Relaxed structures from a DFT study of one impact of a neutral 50 eV Ar atom on Si(100)-(2×1), with one F on each dimer atom; incident along the normal, on a line that passes 1.31 Å from Si 2.5 Å below the top and 0.63 Å from Si 3.9 Å below the top

They can include metastable forms, forms that only their symmetry keeps from distorting, and reference structures, such as a clean host or a free molecule. Many lattices were held, and may come from another functional. Learned potentials proposed many of the starting structures, and made any amorphous part.

A slab after an impact (1 Ar, 16 F, 32 H and 144 Si atoms), relaxed in r2SCAN with the first 64 atoms held:
193
Lattice="10.8715 10.8715 0 -10.8715 10.8715 0 0 0 27.2" pbc="T T F"
H 0.805 0.805 2.004
H 1.912 1.912 2.004
H -1.914 3.522 2
H 3.523 3.523 2.004
H -0.804 4.632 2
H 4.63 4.63 2.004
H -4.63 6.241 2.004
H 0.804 6.24 2
H 6.241 6.241 2.004
H -3.523 7.348 2.004
H 1.914 7.35 2
H 7.348 7.348 2.004
H -7.35 8.957 2
H -1.912 8.959 2.004
H 3.522 8.957 2
H 8.959 8.959 2.004
H -6.24 10.068 2
H -0.806 10.066 2.004
H 4.632 10.068 2
H 10.066 10.066 2.004
H -4.632 11.675 2
H 0.805 11.677 2.004
H 6.24 11.675 2
H -3.522 12.786 2
H 1.912 12.784 2.004
H 7.35 12.786 2
H -1.914 14.393 2
H 3.523 14.395 2.004
H -0.804 15.503 2
H 4.63 15.502 2.004
H 0.804 17.111 2
H 1.914 18.221 2
Si 0 0 2.927
Si -2.718 2.718 2.927
Si 2.718 2.718 2.927
Si -5.436 5.436 2.927
Si 0 5.436 2.927
Si 5.436 5.436 2.927
Si -8.154 8.154 2.927
Si -2.718 8.154 2.927
Si 2.718 8.154 2.927
Si 8.154 8.154 2.927
Si -5.436 10.872 2.927
Si 0 10.872 2.927
Si 5.436 10.872 2.927
Si -2.718 13.589 2.927
Si 2.718 13.589 2.927
Si 0 16.307 2.927
Si -1.359 1.359 4.286
Si -4.077 4.077 4.286
Si 1.359 4.077 4.286
Si -6.795 6.795 4.286
Si -1.359 6.795 4.286
Si 4.077 6.795 4.286
Si -9.513 9.513 4.286
Si -4.077 9.513 4.286
Si 1.359 9.513 4.286
Si 6.795 9.513 4.286
Si -6.795 12.231 4.286
Si -1.359 12.231 4.286
Si 4.077 12.231 4.286
Si -4.077 14.948 4.286
Si 1.359 14.948 4.286
Si -1.359 17.666 4.286
Si -2.714 5.437 5.636
Si -0.001 8.156 5.64
Si 5.424 8.155 5.645
Si -8.15 10.874 5.637
Si 2.724 10.877 5.646
Si 8.097 10.934 5.582
Si 0.002 13.578 5.645
Si 5.436 13.591 5.648
Si -2.719 16.306 5.626
Si 2.778 16.253 5.583
Si 0 19.027 5.624
Si 0.006 2.713 5.658
Si 2.728 5.417 5.676
Si -5.44 8.16 5.658
Si -2.738 10.883 5.676
Si -5.44 13.586 5.651
Si 9.467 9.603 6.871
Si 1.445 17.624 6.873
Si -1.357 4.091 7.002
Si -4.058 6.798 6.999
Si 1.362 6.81 7.006
Si -6.799 9.544 7.016
Si -1.345 9.519 7.008
Si 4.086 9.531 7.018
Si -9.481 12.227 7.016
Si 1.376 12.238 7.016
Si 6.791 12.257 7.026
Si -1.407 14.915 6.978
Si 4.102 14.947 7.025
Si -4.11 17.619 6.979
Si -4.134 12.23 7.056
Si -6.796 14.892 7.055
Si 8.07 8.249 8.193
Si 0.093 16.224 8.194
Si 10.834 10.873 8.291
Si 2.718 18.988 8.292
Si -2.714 2.752 8.378
Si -5.397 5.441 8.372
Si 0.004 5.451 8.363
Si -2.704 8.159 8.364
Si 2.714 8.185 8.37
Si 0.027 10.874 8.373
Si 5.448 10.888 8.396
Si -2.771 13.606 8.397
Si 2.733 13.6 8.392
Si -5.422 16.256 8.398
Si -5.523 10.897 8.463
Si -8.129 13.503 8.463
Si -0.754 18.272 8.749
Si 0.839 19.868 9.379
Si -1.317 1.385 9.677
Si 1.38 4.083 9.69
Si -6.762 6.837 9.67
Si -1.337 6.818 9.746
Si 4.085 6.796 9.665
Si -4.073 9.535 9.693
Si 6.843 9.523 9.729
Si -1.361 12.247 9.671
Si 1.369 14.994 9.725
Si -4.059 4.097 9.793
Si 1.395 9.553 9.786
Si 4.1 12.256 9.784
Si -4.127 14.899 9.834
Si -6.942 12.085 10.009
Si 0.043 2.726 11.044
Si 2.736 5.452 11.024
Si 5.467 8.114 11.011
Si -5.433 8.199 11.046
Si -2.707 10.894 11.027
Si 8.242 10.902 11.035
Si -0.046 13.636 11.02
Si 2.753 16.394 11.018
Si -2.683 5.473 11.139
Si 0.021 8.178 11.121
Si 2.756 10.92 11.188
Si 5.45 13.607 11.18
Ar -1.382 17.678 11.178
Si -5.424 13.602 11.38
Si -8.256 10.772 11.644
Si 0.863 19.901 11.695
Si -3.477 15.552 11.99
Si -1.296 4.089 12.435
Si 1.404 6.807 12.419
Si -4.069 6.86 12.435
Si 4.172 9.484 12.44
Si -1.349 9.562 12.419
Si 1.322 12.338 12.444
Si 6.878 12.215 12.459
Si 4.054 15.034 12.459
Si 4.042 4.24 12.575
Si 6.659 6.831 12.6
Si 9.624 9.776 12.602
Si -3.919 12.196 12.583
Si -1.323 14.836 12.617
Si 1.624 17.789 12.562
Si 1.301 1.558 12.683
Si -6.601 9.456 12.69
Si 7.755 8.667 13.636
Si 6.014 10.367 13.633
Si 2.19 14.195 13.631
Si 0.517 15.959 13.632
Si -2.304 2.406 13.71
Si 0.466 5.06 13.661
Si -5.759 5.856 13.705
Si 3.106 7.795 13.69
Si -3.089 8.615 13.664
Si -0.367 11.269 13.69
Si 2.202 3.409 13.77
Si 4.806 6.103 13.832
Si -4.747 10.35 13.781
Si -2.052 12.969 13.828
Si -0.565 0.766 13.871
Si -7.406 7.583 13.861
F -2.835 2.923 15.138
F -5.256 5.34 15.142
F -2.653 8.156 15.144
F 2.571 8.322 15.114
F 0.145 10.748 15.124
F 0.029 5.475 15.153
F 8.053 8.292 15.171
F 5.642 10.684 15.166
F 2.476 13.848 15.176
F 0.209 16.349 15.162
F 2.536 3.089 15.313
F 5.165 5.7 15.347
F -5.09 10.672 15.323
F -2.448 13.312 15.348
F -0.162 0.389 15.382
F -7.821 7.936 15.372
